Relaxed surfaces of GaGe2Fe9 (P4/mmm)

Miller indices refer to the conventional cell with roughly a = 3.6 Å, c = 10.9 Å. A slab's termination, or an adsorbate's site, needn't be the most stable one. Unless it was free, the lattice is the bulk crystal's, which may come from another functional.

A (113) slab with C added as an adsorbate (1 C, 36 Fe, 4 Ga and 8 Ge atoms, net moment 81.6 μB), relaxed in RPBE with the first 24 atoms held:
49
Lattice="5.2029 0 0 2.6015 13.5218 0 0 0 20.5302" pbc="T T F"
Ge 5.203 0.015 5.596
Ge 2.602 4.501 5.602
Ga 5.203 9.015 5.55
Fe 2.602 0.047 5.895
Fe 1.323 2.247 5.901
Fe 3.88 2.247 5.901
Fe 5.203 4.524 5.886
Fe 3.927 6.727 5.888
Fe 6.479 6.727 5.888
Fe 2.601 9.041 5.911
Fe 3.874 11.272 5.899
Fe 6.531 11.272 5.899
Fe 1.289 0.749 7.938
Fe 3.914 0.749 7.939
Fe 2.601 3.006 7.941
Fe 1.316 5.241 7.941
Fe 3.887 5.241 7.941
Fe 5.203 7.532 7.92
Fe 3.912 9.772 7.931
Fe 6.494 9.772 7.931
Fe 2.601 12.052 7.948
Ge 5.203 3.013 7.982
Ga 2.602 7.506 7.987
Ge 5.203 12.024 7.971
Ge 2.6 10.519 10.043
Ge 2.6 1.499 10.054
Fe 5.202 1.477 10.078
Fe 1.31 3.754 10.082
Fe 3.89 3.754 10.082
Fe 2.6 5.999 10.116
Ga 5.202 6.02 10.064
Fe 3.915 8.284 10.097
Fe 6.489 8.285 10.097
Fe 5.202 10.529 10.076
Fe 3.892 12.783 10.086
Fe 6.512 12.783 10.086
Fe 1.273 2.243 12.123
Fe 3.926 2.243 12.123
Fe 2.599 9.014 12.147
Fe 3.912 11.299 12.122
Fe 6.489 11.298 12.122
Fe 5.201 13.483 12.142
Fe 5.202 4.411 12.157
Fe 1.355 6.829 12.205
Fe 3.842 6.83 12.205
Ga 2.599 4.466 12.362
Ge 5.201 9.089 12.357
Ge 7.802 13.516 12.426
C 5.199 5.974 13.039

A (113) slab with C added as an adsorbate (1 C, 36 Fe, 4 Ga and 8 Ge atoms, net moment 82.6 μB), relaxed in RPBE with the first 24 atoms held:
49
Lattice="5.2029 0 0 2.6015 13.5218 0 0 0 20.5302" pbc="T T F"
Ge 5.203 0.015 5.596
Ge 2.602 4.501 5.602
Ga 5.203 9.015 5.55
Fe 2.602 0.047 5.895
Fe 1.323 2.247 5.901
Fe 3.88 2.247 5.901
Fe 5.203 4.524 5.886
Fe 3.927 6.727 5.888
Fe 6.479 6.727 5.888
Fe 2.601 9.041 5.911
Fe 3.874 11.272 5.899
Fe 6.531 11.272 5.899
Fe 1.289 0.749 7.938
Fe 3.914 0.749 7.939
Fe 2.601 3.006 7.941
Fe 1.316 5.241 7.941
Fe 3.887 5.241 7.941
Fe 5.203 7.532 7.92
Fe 3.912 9.772 7.931
Fe 6.494 9.772 7.931
Fe 2.601 12.052 7.948
Ge 5.203 3.013 7.982
Ga 2.602 7.506 7.987
Ge 5.203 12.024 7.971
Ga 5.202 6.027 10.039
Ge 2.6 10.51 10.044
Ge 2.6 1.507 10.083
Fe 5.202 1.477 10.099
Fe 1.31 3.759 10.101
Fe 3.891 3.759 10.102
Fe 2.6 6.007 10.088
Fe 3.916 8.29 10.087
Fe 6.488 8.29 10.088
Fe 5.202 10.522 10.082
Fe 3.892 12.773 10.077
Fe 6.512 12.772 10.077
Fe 1.322 6.817 12.133
Fe 3.876 6.817 12.132
Fe 3.931 11.262 12.118
Fe 6.471 11.263 12.119
Fe 5.202 13.465 12.133
Fe 1.293 2.234 12.207
Fe 3.904 2.234 12.207
Fe 5.2 4.549 12.169
Fe 2.6 9.002 12.155
Ga 2.599 4.578 12.383
Ge 5.202 9.021 12.433
Ge 2.601 13.451 12.37
C 5.201 3.063 13.184

A (113) slab with O added as an adsorbate (36 Fe, 4 Ga, 8 Ge and 1 O atoms, net moment 84.6 μB), relaxed in RPBE with the first 24 atoms held:
49
Lattice="5.2029 0 0 2.6015 13.5218 0 0 0 20.5302" pbc="T T F"
Ge 5.203 0.015 5.596
Ge 2.602 4.501 5.602
Ga 5.203 9.015 5.55
Fe 2.602 0.047 5.895
Fe 1.323 2.247 5.901
Fe 3.88 2.247 5.901
Fe 5.203 4.524 5.886
Fe 3.927 6.727 5.888
Fe 6.479 6.727 5.888
Fe 2.601 9.041 5.911
Fe 3.874 11.272 5.899
Fe 6.531 11.272 5.899
Fe 1.289 0.749 7.938
Fe 3.914 0.749 7.939
Fe 2.601 3.006 7.941
Fe 1.316 5.241 7.941
Fe 3.887 5.241 7.941
Fe 5.203 7.532 7.92
Fe 3.912 9.772 7.931
Fe 6.494 9.772 7.931
Fe 2.601 12.052 7.948
Ge 5.203 3.013 7.982
Ga 2.602 7.506 7.987
Ge 5.203 12.024 7.971
Ga 5.202 6.023 10.039
Ge 2.6 10.513 10.042
Ge 2.6 1.51 10.063
Fe 5.202 1.487 10.108
Fe 1.305 3.752 10.113
Fe 3.895 3.753 10.113
Fe 2.6 6.002 10.097
Fe 3.916 8.289 10.082
Fe 6.488 8.289 10.081
Fe 5.202 10.521 10.079
Fe 3.899 12.775 10.085
Fe 6.504 12.775 10.085
Fe 5.201 4.496 12.119
Fe 1.319 6.821 12.129
Fe 3.879 6.821 12.129
Fe 2.6 9.006 12.146
Fe 3.935 11.249 12.116
Fe 6.467 11.249 12.117
Fe 1.26 2.257 12.232
Fe 3.94 2.258 12.232
Fe 5.201 13.484 12.196
Ge 2.6 13.423 12.307
Ga 2.6 4.597 12.425
Ge 5.201 9.012 12.433
O 2.599 1.495 13.37

A (113) slab with O added as an adsorbate (36 Fe, 4 Ga, 8 Ge and 1 O atoms, net moment 84.5 μB), relaxed in RPBE with the first 24 atoms held:
49
Lattice="5.2029 0 0 2.6015 13.5218 0 0 0 20.5302" pbc="T T F"
Ge 5.203 0.015 5.596
Ge 2.602 4.501 5.602
Ga 5.203 9.015 5.55
Fe 2.602 0.047 5.895
Fe 1.323 2.247 5.901
Fe 3.88 2.247 5.901
Fe 5.203 4.524 5.886
Fe 3.927 6.727 5.888
Fe 6.479 6.727 5.888
Fe 2.601 9.041 5.911
Fe 3.874 11.272 5.899
Fe 6.531 11.272 5.899
Fe 1.289 0.749 7.938
Fe 3.914 0.749 7.939
Fe 2.601 3.006 7.941
Fe 1.316 5.241 7.941
Fe 3.887 5.241 7.941
Fe 5.203 7.532 7.92
Fe 3.912 9.772 7.931
Fe 6.494 9.772 7.931
Fe 2.601 12.052 7.948
Ge 5.203 3.013 7.982
Ga 2.602 7.506 7.987
Ge 5.203 12.024 7.971
Ge 2.6 10.516 10.042
Ge 2.6 1.502 10.052
Fe 5.202 1.471 10.069
Fe 1.301 3.75 10.089
Fe 3.9 3.75 10.088
Fe 2.601 6.012 10.132
Ga 5.202 6.022 10.063
Fe 3.911 8.281 10.105
Fe 6.492 8.281 10.104
Fe 5.202 10.528 10.077
Fe 3.892 12.782 10.083
Fe 6.512 12.783 10.084
Fe 1.261 2.238 12.115
Fe 3.937 2.238 12.114
Fe 2.601 9.015 12.142
Fe 3.909 11.31 12.115
Fe 6.493 11.31 12.115
Fe 5.201 13.485 12.135
Fe 5.201 4.472 12.193
Fe 1.327 6.81 12.243
Fe 3.876 6.81 12.243
Ga 2.6 4.432 12.346
Ge 5.202 9.118 12.36
Ge 2.6 13.515 12.429
O 5.201 5.983 13.358

A (113) slab (36 Fe, 4 Ga and 8 Ge atoms, net moment 84.5 μB), relaxed in RPBE with the first 24 atoms held:
48
Lattice="5.2029 0 0 2.6015 13.5218 0 0 0 20.5302" pbc="T T F"
Ge 5.203 0.015 5.596
Ge 2.602 4.501 5.602
Ga 5.203 9.015 5.55
Fe 2.602 0.047 5.895
Fe 1.323 2.247 5.901
Fe 3.88 2.247 5.901
Fe 5.203 4.524 5.886
Fe 3.927 6.727 5.888
Fe 6.479 6.727 5.888
Fe 2.601 9.041 5.911
Fe 3.874 11.272 5.899
Fe 6.531 11.272 5.899
Fe 1.289 0.749 7.938
Fe 3.914 0.749 7.939
Fe 2.601 3.006 7.941
Fe 1.316 5.241 7.941
Fe 3.887 5.241 7.941
Fe 5.203 7.532 7.92
Fe 3.912 9.772 7.931
Fe 6.494 9.772 7.931
Fe 2.601 12.052 7.948
Ge 5.203 3.013 7.982
Ga 2.602 7.506 7.987
Ge 5.203 12.024 7.971
Ga 5.202 6.025 10.039
Ge 2.6 10.517 10.048
Ge 2.6 1.508 10.06
Fe 5.202 1.476 10.081
Fe 1.309 3.756 10.097
Fe 3.893 3.756 10.099
Fe 2.601 5.997 10.109
Fe 3.917 8.29 10.088
Fe 6.488 8.29 10.088
Fe 5.202 10.527 10.089
Fe 3.89 12.78 10.093
Fe 6.514 12.78 10.092
Fe 1.271 2.261 12.132
Fe 3.927 2.26 12.132
Fe 5.201 4.494 12.116
Fe 1.324 6.803 12.141
Fe 3.875 6.803 12.141
Fe 2.6 9.012 12.146
Fe 3.923 11.283 12.13
Fe 6.479 11.284 12.13
Fe 5.201 13.486 12.133
Ge 5.201 9.028 12.427
Ge 2.6 13.515 12.428
Ga 2.6 4.512 12.473
